Relaxed structures: Fr2KYBr6

One point defect at a time was put into Fr2KYBr6: Y-on-K antisite; K-on-Fr antisite. The perfect cell has 40 atoms. Its lattice was held, and the atoms relaxed.

Fr2KYBr6 (Fm-3m), relaxed in r2SCAN (VASP):
{"group": "Fm-3m", "cell": {"a": 11.794}, "sites": [["Br", "24e", 0, 0, 0.2643], ["Fr", "8c", 0.25, 0.25, 0.25], ["K", "4a", 0, 0, 0], ["Y", "4b", 0, 0, 0.5]]}

Fr2KYBr6 (Fm-3m), relaxed in SOGGA (VASP):
{"group": "Fm-3m", "cell": {"a": 11.647}, "sites": [["Br", "24e", 0, 0, 0.2642], ["Fr", "8c", 0.25, 0.25, 0.25], ["K", "4a", 0, 0, 0], ["Y", "4b", 0, 0, 0.5]]}

A neutral Y-on-K antisite in Fr2KYBr6 (Fm-3m), 40-atom cell, spin-polarized, relaxed in r2SCAN (VASP):
{"group": "Pm-3m", "cell": {"a": 11.794}, "sites": [["Br", "6e", 0, 0, 0.2514], ["Br", "6f", 0.2643, 0.5, 0.5], ["Br", "12h", 0, 0.2358, 0.5], ["Fr", "8g", 0.2507, 0.2507, 0.2507], ["K", "3c", 0, 0.5, 0.5], ["Y", "1a", 0, 0, 0], ["Y", "1b", 0.5, 0.5, 0.5], ["Y", "3d", 0, 0, 0.5]]}

A neutral Y-on-K antisite in Fr2KYBr6 (Fm-3m), 40-atom cell, spin-polarized, relaxed in PBEsol (VASP):
{"group": "Pm-3m", "cell": {"a": 11.667}, "sites": [["Br", "6e", 0, 0, 0.2502], ["Br", "6f", 0.264, 0.5, 0.5], ["Br", "12h", 0, 0.2356, 0.5], ["Fr", "8g", 0.2508, 0.2508, 0.2508], ["K", "3c", 0, 0.5, 0.5], ["Y", "1a", 0, 0, 0], ["Y", "1b", 0.5, 0.5, 0.5], ["Y", "3d", 0, 0, 0.5]]}

A neutral Y-on-K antisite in Fr2KYBr6 (Fm-3m), 40-atom cell, spin-polarized, relaxed in SOGGA (VASP):
{"group": "Pm-3m", "cell": {"a": 11.647}, "sites": [["Br", "6e", 0, 0, 0.25], ["Br", "6f", 0.264, 0.5, 0.5], ["Br", "12h", 0, 0.2354, 0.5], ["Fr", "8g", 0.2509, 0.2509, 0.2509], ["K", "3c", 0, 0.5, 0.5], ["Y", "1a", 0, 0, 0], ["Y", "1b", 0.5, 0.5, 0.5], ["Y", "3d", 0, 0, 0.5]]}

A neutral K-on-Fr antisite in Fr2KYBr6 (Fm-3m), 40-atom cell, relaxed in r2SCAN (VASP):
{"group": "P-43m", "cell": {"a": 11.794}, "sites": [["Br", "12i", 0.0154, 0.2507, 0.7493], ["Br", "12i", 0.2521, 0.2521, 0.5133], ["Fr", "1a", 0, 0, 0], ["Fr", "3c", 0, 0.5, 0.5], ["Fr", "3d", 0, 0, 0.5], ["K", "1b", 0.5, 0.5, 0.5], ["K", "4e", 0.2493, 0.2493, 0.2493], ["Y", "4e", 0.2513, 0.2513, 0.7487]]}

A neutral K-on-Fr antisite in Fr2KYBr6 (Fm-3m), 40-atom cell, relaxed in PBEsol (VASP):
{"group": "P-43m", "cell": {"a": 11.667}, "sites": [["Br", "12i", 0.0147, 0.2503, 0.7497], ["Br", "12i", 0.2517, 0.2517, 0.5135], ["Fr", "1a", 0, 0, 0], ["Fr", "3c", 0, 0.5, 0.5], ["Fr", "3d", 0, 0, 0.5], ["K", "1b", 0.5, 0.5, 0.5], ["K", "4e", 0.2497, 0.2497, 0.2497], ["Y", "4e", 0.2507, 0.2507, 0.7493]]}

A neutral K-on-Fr antisite in Fr2KYBr6 (Fm-3m), 40-atom cell, relaxed in SOGGA (VASP):
{"group": "P-43m", "cell": {"a": 11.647}, "sites": [["Br", "12i", 0.0151, 0.2508, 0.7492], ["Br", "12i", 0.2518, 0.2518, 0.5132], ["Fr", "1a", 0, 0, 0], ["Fr", "3c", 0, 0.5, 0.5], ["Fr", "3d", 0, 0, 0.5], ["K", "1b", 0.5, 0.5, 0.5], ["K", "4e", 0.2492, 0.2492, 0.2492], ["Y", "4e", 0.2511, 0.2511, 0.7489]]}
